Relaxed structures from a DFT study of In on Si's site at the extrinsic stacking fault on (111) in Si (Fd-3m)

They can include metastable forms, forms that only their symmetry keeps from distorting, and reference structures, such as a clean host or a free molecule. Many lattices were held, and may come from another functional. Learned potentials proposed many of the starting structures, and made any amorphous part.

A periodic cell with the fault and a point defect at one site (1 In and 239 Si atoms), relaxed in r2SCAN:
240
Lattice="11.54 -6.6626 0 0 13.3252 0 0 0 31.4439" pbc="T T T"
Si 5.77 -3.331 2.337
Si 9.617 -3.332 2.336
Si 0 0 2.337
Si 3.845 0.001 2.337
Si 7.693 0 2.336
Si 1.922 3.33 2.337
Si 5.769 3.331 2.337
Si 9.617 3.333 2.337
Si -0.001 6.663 2.337
Si 3.846 6.663 2.336
Si 7.694 6.663 2.336
Si 1.922 9.995 2.337
Si 7.693 -4.442 3.121
Si 1.922 -1.11 3.122
Si 5.768 -1.11 3.118
Si 9.616 -1.112 3.118
Si 0 2.221 3.122
Si 3.846 2.221 3.121
Si 7.694 2.222 3.118
Si 1.923 5.551 3.118
Si 5.771 5.553 3.118
Si 9.617 5.553 3.122
Si 0 8.884 3.121
Si 3.845 8.884 3.118
Si 7.694 -4.442 5.474
Si 1.923 -1.11 5.475
Si 5.768 -1.109 5.47
Si 9.616 -1.113 5.47
Si 0 2.22 5.475
Si 3.846 2.221 5.475
Si 7.696 2.222 5.47
Si 1.923 5.55 5.47
Si 5.772 5.554 5.47
Si 9.617 5.553 5.475
Si 0 8.884 5.475
Si 3.844 8.885 5.47
Si 9.617 -5.552 6.261
Si 3.847 -2.221 6.257
Si 7.69 -2.219 6.252
Si 1.922 1.11 6.261
Si 5.773 1.113 6.252
Si 9.617 1.107 6.253
Si 0 4.442 6.257
Si 3.85 4.444 6.252
Si 7.693 4.442 6.257
Si 1.923 7.769 6.252
Si 5.767 7.775 6.252
Si 0 11.105 6.261
Si 9.619 -5.553 8.615
Si 3.847 -2.221 8.61
Si 7.688 -2.218 8.604
Si 1.922 1.109 8.615
Si 5.776 1.114 8.604
Si 9.617 1.104 8.604
Si 0 4.442 8.61
Si 3.853 4.445 8.604
Si 7.693 4.442 8.61
Si 1.923 7.767 8.604
Si 5.765 7.777 8.604
Si 0 11.106 8.615
Si 5.769 -3.331 9.398
Si 9.609 -3.327 9.385
Si 0 0 9.417
Si 3.855 0.004 9.385
Si 7.694 0 9.396
Si 1.931 3.336 9.385
Si 5.771 3.332 9.398
Si 9.617 3.323 9.385
Si 0 6.661 9.398
Si 3.847 6.663 9.395
Si 7.686 6.667 9.385
Si 1.924 9.985 9.385
Si 9.61 -3.322 11.731
Si 3.859 0.002 11.731
Si 7.694 0 11.749
Si 1.931 3.34 11.731
Si 9.613 3.32 11.731
Si 3.847 6.663 11.749
Si 7.682 6.664 11.731
Si 1.928 9.983 11.731
Si 5.773 -3.332 11.752
Si 0.001 0 11.774
Si 5.768 3.33 11.752
Si 0.001 6.665 11.752
Si 7.698 -4.444 12.538
Si 1.952 -1.127 12.512
Si 5.774 -1.111 12.545
Si 9.616 -1.107 12.545
Si 3.843 2.218 12.539
Si 7.691 2.218 12.545
Si 0.001 2.253 12.512
Si 9.589 5.536 12.512
Si 1.925 5.555 12.545
Si 5.767 5.551 12.545
Si 0.001 8.888 12.539
Si 3.85 8.881 12.545
Si 2.062 -1.19 14.848
Si 0.001 2.38 14.848
Si 9.48 5.473 14.848
Si 7.701 -4.446 14.912
Si 5.797 -1.114 14.919
Si 9.608 -1.086 14.919
Si 3.84 2.217 14.913
Si 7.677 2.2 14.919
Si 5.745 5.548 14.918
Si 1.934 5.577 14.919
Si 0.001 8.892 14.912
Si 3.864 8.863 14.919
Si 5.777 -3.335 15.707
Si 9.608 -3.298 15.704
In 0.001 0 15.713
Si 3.881 -0.009 15.704
Si 7.694 0 15.715
Si 5.764 3.328 15.707
Si 9.593 3.307 15.704
Si 1.933 3.365 15.704
Si 0.001 6.67 15.707
Si 3.848 6.663 15.715
Si 7.66 6.653 15.704
Si 1.949 9.969 15.704
Si 5.775 -3.334 18.061
Si 9.623 -3.338 18.061
Si 3.839 -0.002 18.061
Si 7.694 0 18.065
Si 1.918 3.325 18.061
Si 5.767 3.329 18.061
Si 9.62 3.339 18.061
Si 0.001 6.667 18.061
Si 3.848 6.662 18.064
Si 7.702 6.661 18.061
Si 1.922 10.002 18.061
Si 0 0 18.217
Si 9.608 -5.547 18.898
Si 3.85 -2.222 18.852
Si 7.7 -2.223 18.851
Si 1.933 1.116 18.898
Si 5.766 1.106 18.851
Si 9.617 1.117 18.851
Si 0.001 4.444 18.852
Si 3.842 4.439 18.851
Si 7.692 4.44 18.852
Si 1.925 7.779 18.85
Si 5.776 7.769 18.851
Si 0.001 11.093 18.898
Si 3.846 -2.22 21.227
Si 7.694 -2.221 21.225
Si 5.771 1.11 21.225
Si 9.618 1.11 21.225
Si 0.001 4.44 21.227
Si 3.847 4.442 21.225
Si 7.695 4.442 21.227
Si 1.924 7.773 21.225
Si 5.771 7.773 21.225
Si 9.599 -5.542 21.258
Si 1.942 1.12 21.258
Si 0.001 11.083 21.258
Si 5.77 -3.331 22.014
Si 9.615 -3.323 22.03
Si 0.001 0 22.013
Si 3.856 -0.003 22.03
Si 7.694 0 22.014
Si 1.926 3.34 22.03
Si 5.772 3.332 22.014
Si 9.611 3.325 22.03
Si 0.001 6.662 22.014
Si 3.847 6.662 22.014
Si 7.685 6.66 22.03
Si 1.931 9.988 22.03
Si 5.772 -3.332 24.368
Si 9.618 -3.325 24.378
Si 0 0 24.365
Si 3.853 -0.004 24.378
Si 7.694 0 24.368
Si 1.923 3.338 24.378
Si 5.77 3.33 24.368
Si 9.611 3.328 24.378
Si 0.001 6.664 24.368
Si 3.847 6.662 24.368
Si 7.688 6.659 24.378
Si 1.93 9.991 24.378
Si 7.694 -4.442 25.153
Si 1.924 -1.11 25.154
Si 5.775 -1.113 25.158
Si 9.618 -1.106 25.158
Si 0 2.221 25.154
Si 3.847 2.221 25.153
Si 7.69 2.219 25.158
Si 5.766 5.549 25.157
Si 1.924 5.557 25.158
Si 9.617 5.552 25.153
Si 0.001 8.884 25.153
Si 3.852 8.881 25.158
Si 7.693 -4.442 27.507
Si 1.924 -1.111 27.506
Si 5.773 -1.112 27.51
Si 9.617 -1.107 27.51
Si 0 2.221 27.506
Si 3.847 2.221 27.507
Si 7.691 2.219 27.51
Si 1.923 5.555 27.51
Si 5.768 5.55 27.51
Si 9.616 5.552 27.506
Si 0 8.884 27.507
Si 3.85 8.882 27.51
Si 9.617 -5.552 28.289
Si 3.847 -2.221 28.29
Si 7.695 -2.222 28.293
Si 1.923 1.11 28.29
Si 5.769 1.109 28.293
Si 9.617 1.112 28.293
Si 0 4.443 28.29
Si 3.845 4.441 28.293
Si 7.693 4.441 28.29
Si 1.924 7.775 28.293
Si 5.772 7.772 28.292
Si 0 11.105 28.29
Si 9.617 -5.552 30.643
Si 3.846 -2.221 30.644
Si 7.694 -2.221 30.645
Si 1.923 1.111 30.643
Si 5.769 1.11 30.645
Si 9.616 1.112 30.645
Si 0 4.442 30.644
Si 3.845 4.441 30.645
Si 7.693 4.442 30.644
Si 1.923 7.774 30.645
Si 5.771 7.773 30.645
Si 0 11.105 30.643
Si 5.77 -3.331 31.428
Si 9.617 -3.332 31.428
Si 0 0 31.428
Si 3.845 0 31.428
Si 7.693 0 31.427
Si 1.922 3.331 31.428
Si 5.769 3.331 31.428
Si 9.617 3.333 31.428
Si 0 6.663 31.428
Si 3.846 6.663 31.427
Si 7.694 6.663 31.427
Si 1.923 9.995 31.428

A periodic cell with the fault and a point defect at one site (1 In and 239 Si atoms), relaxed in r2SCAN:
240
Lattice="11.54 -6.6626 0 0 13.3252 0 0 0 31.4439" pbc="T T T"
Si 9.616 -3.331 2.336
Si 0.003 0.001 2.332
Si 3.847 0 2.337
Si 7.69 0.001 2.332
Si 1.923 3.331 2.337
Si 5.77 3.331 2.338
Si 9.617 3.331 2.336
Si -0.001 6.663 2.336
Si 3.846 6.659 2.332
Si 7.694 6.663 2.336
Si 1.923 9.992 2.336
Si 5.77 9.992 2.336
Si 7.693 -4.442 3.122
Si 5.77 -1.112 3.119
Si 9.612 -1.108 3.114
Si -0.001 2.22 3.119
Si 3.847 2.22 3.123
Si 7.694 2.22 3.119
Si 1.923 5.552 3.119
Si 5.77 5.552 3.119
Si 9.621 5.554 3.114
Si 0 8.883 3.122
Si 3.847 8.878 3.114
Si 1.923 12.214 3.119
Si 7.693 -4.442 5.477
Si 5.77 -1.112 5.472
Si 9.609 -1.107 5.465
Si -0.001 2.221 5.472
Si 3.847 2.22 5.477
Si 7.694 2.221 5.472
Si 1.922 5.552 5.472
Si 5.771 5.552 5.472
Si 9.624 5.556 5.465
Si 0 8.883 5.477
Si 3.847 8.874 5.466
Si 1.924 12.213 5.472
Si 11.53 -2.216 6.242
Si 7.703 4.447 6.242
Si 3.847 11.092 6.242
Si 9.618 -5.552 6.26
Si 7.692 -2.221 6.26
Si 1.921 1.109 6.257
Si 5.772 1.109 6.257
Si 9.615 1.111 6.26
Si 3.847 4.444 6.257
Si 1.923 7.771 6.26
Si 5.77 7.771 6.26
Si 0.001 11.104 6.26
Si 9.619 -5.551 8.616
Si 7.691 -2.22 8.616
Si 11.525 -2.213 8.589
Si 1.923 1.11 8.61
Si 5.77 1.11 8.61
Si 9.615 1.112 8.616
Si 3.847 4.442 8.61
Si 7.708 4.45 8.589
Si 1.923 7.77 8.616
Si 5.77 7.77 8.616
Si 0.003 11.105 8.616
Si 3.847 11.087 8.589
Si 9.616 -3.329 9.398
Si 0.002 0.001 9.404
Si 3.847 -0.026 9.367
Si 7.691 0.001 9.404
Si 11.537 -0.001 9.398
Si 1.901 3.344 9.367
Si 5.792 3.344 9.366
Si 9.618 3.334 9.398
Si 3.847 6.66 9.404
Si 7.696 6.662 9.398
Si 1.925 9.991 9.398
Si 5.768 9.991 9.398
Si 3.847 -0.013 11.704
Si 1.913 3.337 11.704
Si 5.781 3.337 11.704
Si 5.769 -3.329 11.753
Si 9.62 -3.332 11.753
Si 0.004 0.002 11.759
Si 7.691 0.001 11.759
Si 9.614 3.331 11.753
Si 0.002 6.66 11.753
Si 3.847 6.659 11.759
Si 7.692 6.66 11.753
Si 1.925 9.997 11.753
Si 3.847 2.221 12.372
Si 7.694 -4.442 12.543
Si 1.932 -1.108 12.547
Si 5.762 -1.108 12.546
Si 9.616 -1.11 12.546
Si 0.007 2.226 12.546
Si 7.687 2.226 12.546
Si 1.922 5.543 12.546
Si 5.772 5.543 12.546
Si 9.618 5.553 12.546
Si 0 8.883 12.543
Si 3.847 8.882 12.545
Si 7.694 -4.442 14.916
Si 11.506 -4.429 14.922
Si 5.777 -1.147 14.922
Si 9.609 -1.106 14.919
In 3.847 2.221 14.893
Si 7.729 2.234 14.921
Si 1.895 5.576 14.922
Si 5.799 5.576 14.921
Si 9.625 5.556 14.919
Si 0 8.883 14.916
Si 3.847 8.874 14.919
Si 1.918 12.178 14.922
Si 9.591 -3.324 15.711
Si 0.01 0.005 15.709
Si 7.684 0.005 15.709
Si 11.521 0.019 15.711
Si 9.643 3.338 15.711
Si 3.847 6.652 15.709
Si 7.713 6.681 15.711
Si 1.917 9.968 15.711
Si 5.777 9.968 15.711
Si 3.847 -0.151 15.769
Si 1.794 3.407 15.769
Si 5.901 3.407 15.768
Si 9.616 -3.328 18.064
Si 0.001 0 18.061
Si 3.847 -0.034 18.088
Si 7.694 0 18.061
Si 11.537 0 18.064
Si 1.895 3.348 18.088
Si 5.8 3.348 18.088
Si 9.619 3.334 18.064
Si 3.847 6.662 18.061
Si 7.697 6.662 18.064
Si 1.926 9.991 18.064
Si 5.769 9.991 18.064
Si 1.925 1.111 18.847
Si 5.77 1.111 18.847
Si 3.847 4.441 18.847
Si 9.618 -5.549 18.854
Si 7.691 -2.222 18.854
Si 11.523 -2.211 18.888
Si 9.616 1.113 18.854
Si 7.711 4.452 18.888
Si 1.922 7.771 18.854
Si 5.773 7.771 18.854
Si 0.004 11.103 18.854
Si 3.847 11.084 18.888
Si 9.619 -5.55 21.227
Si 7.691 -2.22 21.227
Si 11.528 -2.214 21.249
Si 1.923 1.11 21.221
Si 5.771 1.11 21.221
Si 9.615 1.113 21.227
Si 3.847 4.442 21.221
Si 7.706 4.449 21.249
Si 1.923 7.77 21.227
Si 5.772 7.77 21.227
Si 0.004 11.105 21.227
Si 3.847 11.089 21.25
Si 9.61 -3.332 22.026
Si 0.002 0.001 22.016
Si 3.847 -0.003 22.013
Si 7.692 0.001 22.016
Si 11.537 0.007 22.026
Si 1.922 3.332 22.013
Si 5.772 3.332 22.013
Si 9.625 3.331 22.026
Si 3.847 6.66 22.016
Si 7.697 6.669 22.026
Si 1.919 9.987 22.026
Si 5.775 9.988 22.026
Si 5.773 -3.333 24.375
Si 9.613 -3.333 24.375
Si 0.001 0 24.368
Si 3.847 0 24.365
Si 7.693 0 24.368
Si 1.924 3.331 24.365
Si 5.77 3.331 24.366
Si 9.621 3.329 24.375
Si 0 6.666 24.375
Si 3.847 6.662 24.368
Si 7.694 6.666 24.375
Si 1.921 9.992 24.375
Si 7.694 -4.442 25.163
Si 1.924 -1.11 25.151
Si 5.77 -1.11 25.152
Si 9.616 -1.11 25.153
Si 0.001 2.221 25.151
Si 3.847 2.221 25.15
Si 7.693 2.221 25.152
Si 1.924 5.551 25.152
Si 5.771 5.551 25.152
Si 9.618 5.553 25.153
Si 0 8.883 25.163
Si 3.847 8.882 25.153
Si 7.693 -4.442 27.513
Si 1.924 -1.11 27.505
Si 5.77 -1.11 27.505
Si 9.617 -1.11 27.506
Si 0.001 2.221 27.505
Si 3.847 2.221 27.503
Si 7.693 2.221 27.505
Si 1.924 5.551 27.505
Si 5.77 5.551 27.505
Si 9.617 5.552 27.506
Si 0 8.883 27.513
Si 3.847 8.883 27.506
Si 9.618 -5.553 28.291
Si 3.847 -2.221 28.289
Si 7.693 -2.22 28.291
Si 1.924 1.111 28.288
Si 5.769 1.111 28.289
Si 9.616 1.11 28.291
Si 0 4.441 28.289
Si 3.847 4.44 28.289
Si 7.694 4.441 28.289
Si 1.924 7.772 28.291
Si 5.77 7.772 28.291
Si 0.001 11.105 28.291
Si 9.618 -5.553 30.643
Si 3.847 -2.221 30.643
Si 7.693 -2.221 30.643
Si 1.925 1.111 30.642
Si 5.769 1.111 30.642
Si 9.616 1.11 30.643
Si 0 4.441 30.643
Si 3.847 4.44 30.642
Si 7.693 4.441 30.643
Si 1.924 7.772 30.643
Si 5.77 7.772 30.643
Si 0 11.105 30.643
Si 5.77 -3.332 31.427
Si 9.616 -3.332 31.426
Si 0.002 0.001 31.425
Si 3.847 0 31.427
Si 7.692 0.001 31.425
Si 1.923 3.331 31.427
Si 5.77 3.331 31.428
Si 9.617 3.331 31.427
Si 0 6.663 31.427
Si 3.847 6.66 31.425
Si 7.694 6.663 31.427
Si 1.923 9.993 31.427

A periodic cell with the fault and a point defect at one site (1 In and 239 Si atoms), relaxed in r2SCAN:
240
Lattice="11.54 -6.6626 0 0 13.3252 0 0 0 31.4439" pbc="T T T"
Si 5.77 -3.332 2.335
Si 9.616 -3.332 2.335
Si 0.004 0.002 2.328
Si 3.847 0 2.336
Si 7.689 0.002 2.328
Si 1.924 3.33 2.336
Si 5.769 3.33 2.336
Si 9.617 3.331 2.335
Si 0 6.662 2.335
Si 3.847 6.657 2.328
Si 7.694 6.662 2.335
Si 1.923 9.993 2.335
Si 7.693 -4.442 3.12
Si 1.923 -1.111 3.118
Si 5.77 -1.111 3.118
Si 9.611 -1.107 3.11
Si 0 2.22 3.118
Si 3.847 2.22 3.124
Si 7.693 2.22 3.118
Si 1.924 5.552 3.118
Si 5.77 5.552 3.118
Si 9.623 5.555 3.11
Si 0 8.883 3.12
Si 3.847 8.876 3.11
Si 7.693 -4.442 5.475
Si 1.925 -1.111 5.472
Si 5.768 -1.111 5.472
Si 9.605 -1.104 5.46
Si 0.001 2.222 5.472
Si 3.847 2.221 5.48
Si 7.693 2.222 5.472
Si 1.923 5.55 5.472
Si 5.771 5.551 5.472
Si 9.628 5.559 5.46
Si 0 8.883 5.475
Si 3.847 8.87 5.46
Si 11.525 -2.213 6.235
Si 7.708 4.45 6.235
Si 3.847 11.087 6.235
Si 9.619 -5.551 6.258
Si 7.691 -2.22 6.258
Si 1.923 1.11 6.265
Si 5.771 1.11 6.265
Si 9.615 1.112 6.258
Si 3.847 4.442 6.265
Si 1.923 7.77 6.258
Si 5.771 7.77 6.258
Si 0.003 11.105 6.258
Si 9.618 -5.551 8.614
Si 7.691 -2.221 8.614
Si 11.523 -2.211 8.579
Si 1.924 1.111 8.62
Si 5.769 1.111 8.62
Si 9.615 1.112 8.614
Si 3.847 4.441 8.62
Si 7.711 4.452 8.579
Si 1.922 7.771 8.614
Si 5.771 7.771 8.614
Si 0.002 11.105 8.614
Si 3.847 11.084 8.58
Si 9.615 -3.329 9.399
Si 0 0 9.404
Si 3.847 -0.035 9.372
Si 7.693 0 9.403
Si 11.537 0 9.399
Si 1.893 3.348 9.372
Si 5.8 3.349 9.372
Si 9.618 3.334 9.399
Si 3.847 6.662 9.404
Si 7.696 6.662 9.399
Si 1.925 9.991 9.399
Si 5.768 9.991 9.399
Si 3.847 -0.153 11.694
Si 1.792 3.407 11.694
Si 5.902 3.407 11.694
Si 9.591 -3.325 11.754
Si 0.009 0.005 11.758
Si 7.684 0.005 11.758
Si 11.521 0.019 11.754
Si 9.642 3.338 11.754
Si 3.847 6.652 11.758
Si 7.712 6.681 11.754
Si 1.916 9.968 11.754
Si 5.777 9.968 11.754
Si 7.693 -4.442 12.55
Si 11.505 -4.429 12.544
Si 5.777 -1.148 12.544
Si 9.61 -1.106 12.546
Si 7.729 2.233 12.544
Si 1.894 5.576 12.544
Si 5.799 5.576 12.544
Si 9.624 5.556 12.546
Si 0 8.884 12.55
Si 3.847 8.875 12.546
Si 1.917 12.178 12.544
In 3.847 2.22 12.565
Si 7.693 -4.442 14.922
Si 1.931 -1.108 14.919
Si 5.762 -1.108 14.919
Si 9.615 -1.11 14.919
Si 0.006 2.226 14.919
Si 7.686 2.226 14.919
Si 1.921 5.543 14.919
Si 5.771 5.543 14.919
Si 9.618 5.553 14.92
Si 0 8.883 14.922
Si 3.846 8.881 14.919
Si 3.847 2.22 15.087
Si 5.768 -3.329 15.712
Si 9.619 -3.332 15.712
Si 0.003 0.001 15.707
Si 7.69 0.001 15.707
Si 9.613 3.331 15.712
Si 0.001 6.66 15.712
Si 3.846 6.659 15.707
Si 7.691 6.659 15.712
Si 1.924 9.996 15.712
Si 3.846 -0.012 15.758
Si 1.913 3.336 15.758
Si 5.779 3.336 15.758
Si 9.615 -3.329 18.065
Si 0.002 0.001 18.061
Si 3.847 -0.025 18.093
Si 7.691 0.001 18.06
Si 11.536 -0.001 18.065
Si 1.902 3.343 18.094
Si 5.791 3.343 18.094
Si 9.618 3.334 18.065
Si 3.846 6.659 18.06
Si 7.696 6.662 18.065
Si 1.925 9.991 18.065
Si 5.768 9.991 18.065
Si 9.618 -5.551 18.851
Si 7.69 -2.221 18.851
Si 11.525 -2.213 18.877
Si 1.924 1.11 18.857
Si 5.769 1.11 18.856
Si 9.615 1.112 18.85
Si 3.846 4.441 18.856
Si 7.708 4.45 18.877
Si 1.922 7.77 18.851
Si 5.771 7.77 18.85
Si 0.003 11.104 18.851
Si 3.846 11.087 18.877
Si 9.618 -5.551 21.225
Si 7.691 -2.221 21.224
Si 11.532 -2.217 21.242
Si 1.922 1.109 21.228
Si 5.771 1.109 21.228
Si 9.615 1.111 21.224
Si 3.846 4.443 21.228
Si 7.701 4.446 21.242
Si 1.923 7.771 21.225
Si 5.77 7.771 21.224
Si 0.002 11.104 21.225
Si 3.846 11.094 21.242
Si 9.611 -3.333 22.02
Si 3.846 -0.002 22.015
Si 7.694 -0.001 22.016
Si 11.538 0.004 22.02
Si 1.921 3.332 22.015
Si 5.771 3.332 22.015
Si 9.621 3.33 22.02
Si 3.846 6.663 22.016
Si 7.695 6.667 22.02
Si 1.92 9.989 22.02
Si 5.773 9.99 22.02
Si -0.001 13.324 22.016
Si 5.772 -3.333 24.37
Si 9.614 -3.333 24.37
Si 3.846 -0.001 24.366
Si 7.694 -0.001 24.367
Si 1.923 3.331 24.366
Si 5.77 3.331 24.366
Si 9.619 3.329 24.37
Si 0 6.664 24.371
Si 3.847 6.663 24.367
Si 7.693 6.664 24.37
Si 1.921 9.992 24.371
Si -0.001 13.324 24.367
Si 3.846 2.22 25.149
Si 7.693 2.22 25.15
Si 7.693 -4.442 25.157
Si 1.923 -1.111 25.15
Si 5.77 -1.111 25.15
Si 9.617 -1.111 25.151
Si 0 2.22 25.15
Si 1.923 5.552 25.15
Si 5.77 5.552 25.15
Si 9.616 5.551 25.151
Si 0 8.883 25.157
Si 3.846 8.883 25.151
Si 7.693 -4.443 27.507
Si 1.923 -1.111 27.504
Si 5.77 -1.111 27.503
Si 9.617 -1.112 27.504
Si 0 2.22 27.504
Si 3.847 2.22 27.501
Si 7.693 2.22 27.503
Si 1.924 5.551 27.504
Si 5.77 5.551 27.504
Si 9.616 5.551 27.505
Si 0 8.882 27.508
Si 3.847 8.883 27.504
Si 9.617 -5.553 28.288
Si 3.847 -2.221 28.288
Si 7.693 -2.221 28.288
Si 1.924 1.11 28.286
Si 5.769 1.11 28.286
Si 9.616 1.109 28.288
Si 0 4.441 28.288
Si 3.847 4.44 28.286
Si 7.693 4.441 28.288
Si 1.924 7.772 28.288
Si 5.77 7.772 28.288
Si 0 11.104 28.288
Si 9.617 -5.553 30.641
Si 3.847 -2.221 30.642
Si 7.693 -2.222 30.641
Si 1.925 1.111 30.639
Si 5.768 1.111 30.639
Si 9.617 1.11 30.641
Si 0.001 4.441 30.642
Si 3.847 4.439 30.639
Si 7.693 4.441 30.642
Si 1.924 7.772 30.641
Si 5.77 7.772 30.641
Si 0 11.104 30.641
Si 5.77 -3.332 31.425
Si 9.617 -3.332 31.425
Si 0.002 0 31.421
Si 3.847 0 31.426
Si 7.691 0 31.421
Si 1.924 3.33 31.426
Si 5.77 3.33 31.426
Si 9.617 3.33 31.425
Si 0 6.662 31.425
Si 3.847 6.66 31.421
Si 7.693 6.662 31.425
Si 1.923 9.993 31.425

A periodic cell with the fault and a point defect at one site (1 In and 239 Si atoms), relaxed in r2SCAN:
240
Lattice="11.54 -6.6626 0 0 13.3252 0 0 0 31.4439" pbc="T T T"
Si 5.762 -3.327 2.324
Si 9.616 -3.331 2.332
Si 0 0 2.338
Si 3.847 0 2.332
Si 7.693 0 2.336
Si 1.924 3.332 2.332
Si 5.777 3.336 2.325
Si 9.616 3.33 2.332
Si 0 6.654 2.325
Si 3.846 6.662 2.336
Si 7.692 6.663 2.332
Si 1.923 9.993 2.332
Si 7.684 -4.436 3.101
Si 1.925 -1.112 3.118
Si 5.769 -1.11 3.119
Si 9.616 -1.112 3.119
Si 0 2.223 3.118
Si 3.856 2.226 3.101
Si 7.694 2.221 3.119
Si 1.923 5.551 3.119
Si 5.771 5.553 3.119
Si 9.614 5.551 3.118
Si 0 8.872 3.101
Si 3.846 8.884 3.119
Si 7.679 -4.434 5.448
Si 3.86 2.229 5.448
Si -0.001 8.867 5.448
Si 1.923 -1.111 5.472
Si 5.769 -1.109 5.475
Si 9.615 -1.112 5.475
Si -0.001 2.221 5.472
Si 7.694 2.221 5.475
Si 1.923 5.551 5.475
Si 5.77 5.553 5.475
Si 9.616 5.552 5.472
Si 3.845 8.883 5.475
Si 9.593 -5.539 6.229
Si 1.946 1.123 6.228
Si -0.001 11.078 6.229
Si 3.846 -2.221 6.261
Si 7.691 -2.222 6.258
Si 5.769 1.112 6.257
Si 9.618 1.11 6.257
Si -0.001 4.441 6.261
Si 3.848 4.441 6.257
Si 7.693 4.442 6.261
Si 1.921 7.772 6.257
Si 5.77 7.775 6.257
Si 9.604 -5.545 8.569
Si 3.848 -2.222 8.618
Si 7.698 -2.225 8.615
Si 1.935 1.117 8.568
Si 5.764 1.108 8.615
Si 9.616 1.116 8.615
Si -0.001 4.444 8.618
Si 3.841 4.438 8.615
Si 7.69 4.44 8.618
Si 1.922 7.779 8.615
Si 5.775 7.77 8.615
Si -0.001 11.09 8.569
Si 0 0 9.229
Si 5.773 -3.334 9.404
Si 9.621 -3.337 9.404
Si 3.839 -0.002 9.404
Si 7.692 0 9.395
Si 1.918 3.326 9.404
Si 5.765 3.329 9.404
Si 9.618 3.338 9.404
Si -0.001 6.667 9.404
Si 3.846 6.663 9.395
Si 7.7 6.661 9.404
Si 1.921 10.001 9.404
In 0 -0.001 11.737
Si 7.693 0 11.748
Si 3.846 6.663 11.748
Si 5.776 -3.335 11.759
Si 9.608 -3.298 11.763
Si 3.879 -0.01 11.762
Si 5.763 3.327 11.759
Si 9.592 3.307 11.763
Si 1.931 3.364 11.763
Si 0 6.67 11.759
Si 7.66 6.653 11.763
Si 1.947 9.97 11.762
Si 5.796 -1.115 12.546
Si 9.606 -1.086 12.546
Si 7.676 2.2 12.546
Si 5.743 5.548 12.546
Si 1.933 5.577 12.546
Si 3.863 8.862 12.546
Si 7.7 -4.446 12.554
Si 2.057 -1.188 12.616
Si 3.839 2.216 12.554
Si 0 2.376 12.616
Si 9.482 5.475 12.616
Si -0.001 8.892 12.554
Si 7.697 -4.444 14.927
Si 5.773 -1.112 14.919
Si 9.616 -1.107 14.919
Si 3.843 2.219 14.927
Si 7.691 2.218 14.919
Si 1.924 5.555 14.919
Si 5.766 5.551 14.919
Si 0 8.887 14.927
Si 3.849 8.881 14.919
Si 1.951 -1.127 14.953
Si 0 2.252 14.952
Si 9.589 5.536 14.952
Si 5.772 -3.333 15.713
Si 9.609 -3.322 15.733
Si 0 0 15.692
Si 3.858 0.001 15.733
Si 7.693 0 15.716
Si 1.93 3.34 15.733
Si 5.768 3.33 15.713
Si 9.612 3.32 15.733
Si 0 6.664 15.713
Si 3.846 6.662 15.716
Si 7.682 6.664 15.733
Si 1.928 9.983 15.733
Si 0 -0.001 18.046
Si 5.77 -3.331 18.065
Si 9.61 -3.327 18.077
Si 3.855 0.004 18.077
Si 7.694 0 18.067
Si 1.931 3.336 18.077
Si 5.771 3.332 18.065
Si 9.617 3.322 18.077
Si 0 6.661 18.065
Si 3.847 6.662 18.067
Si 7.686 6.666 18.077
Si 1.924 9.985 18.077
Si 9.618 -5.554 18.85
Si 3.848 -2.222 18.856
Si 7.688 -2.219 18.862
Si 1.922 1.109 18.85
Si 5.775 1.114 18.862
Si 9.617 1.103 18.863
Si 0 4.442 18.856
Si 3.853 4.444 18.862
Si 7.693 4.441 18.856
Si 1.923 7.766 18.862
Si 5.765 7.776 18.862
Si 0 11.105 18.85
Si 9.618 -5.553 21.223
Si 3.848 -2.222 21.227
Si 7.691 -2.22 21.232
Si 1.924 1.109 21.223
Si 5.773 1.111 21.232
Si 9.618 1.106 21.232
Si 0.001 4.442 21.228
Si 3.85 4.442 21.232
Si 7.693 4.44 21.227
Si 1.924 7.769 21.232
Si 5.768 7.774 21.232
Si 0.001 11.104 21.223
Si 5.77 -3.331 22.02
Si 9.617 -3.333 22.014
Si 0.001 -0.001 22.012
Si 3.847 0 22.014
Si 7.694 -0.001 22.021
Si 1.924 3.33 22.014
Si 5.772 3.331 22.02
Si 9.618 3.33 22.014
Si 0.001 6.66 22.02
Si 3.847 6.662 22.021
Si 7.694 6.662 22.014
Si 1.923 9.993 22.014
Si 5.771 -3.332 24.37
Si 9.618 -3.333 24.366
Si 0.001 -0.001 24.363
Si 3.847 -0.001 24.366
Si 7.694 -0.001 24.37
Si 1.924 3.33 24.366
Si 5.771 3.33 24.37
Si 9.618 3.33 24.366
Si 0.001 6.661 24.37
Si 3.848 6.662 24.37
Si 7.695 6.662 24.366
Si 1.924 9.993 24.366
Si 1.923 -1.111 25.148
Si 0.001 2.219 25.148
Si 9.619 5.552 25.148
Si 7.695 -4.443 25.15
Si 5.77 -1.111 25.15
Si 9.618 -1.112 25.151
Si 3.847 2.219 25.15
Si 7.695 2.22 25.151
Si 1.925 5.55 25.151
Si 5.772 5.552 25.151
Si 0.001 8.883 25.151
Si 3.847 8.883 25.151
Si 7.694 -4.443 27.504
Si 1.923 -1.111 27.501
Si 5.77 -1.111 27.503
Si 9.617 -1.112 27.503
Si 0.001 2.219 27.501
Si 3.847 2.22 27.504
Si 7.695 2.22 27.503
Si 1.924 5.551 27.503
Si 5.771 5.552 27.503
Si 9.619 5.552 27.501
Si 0.001 8.883 27.504
Si 3.847 8.883 27.503
Si 9.618 -5.553 28.287
Si 3.846 -2.221 28.283
Si 7.694 -2.222 28.286
Si 1.924 1.109 28.287
Si 5.771 1.11 28.286
Si 9.617 1.109 28.287
Si 0.001 4.439 28.283
Si 3.848 4.441 28.286
Si 7.696 4.442 28.283
Si 1.924 7.772 28.286
Si 5.771 7.772 28.286
Si 0.001 11.104 28.287
Si 9.617 -5.553 30.641
Si 3.844 -2.22 30.634
Si 7.693 -2.221 30.64
Si 1.923 1.11 30.641
Si 5.771 1.11 30.64
Si 9.617 1.109 30.64
Si 0 4.438 30.635
Si 3.847 4.442 30.64
Si 7.696 4.443 30.635
Si 1.923 7.771 30.64
Si 5.769 7.773 30.639
Si 0 11.104 30.641
Si 5.766 -3.329 31.417
Si 9.617 -3.331 31.422
Si 0 -0.001 31.427
Si 3.848 -0.001 31.422
Si 7.693 -0.001 31.425
Si 1.924 3.331 31.422
Si 5.775 3.333 31.417
Si 9.616 3.33 31.423
Si 0 6.657 31.418
Si 3.847 6.662 31.425
Si 7.693 6.662 31.422
Si 1.924 9.993 31.422
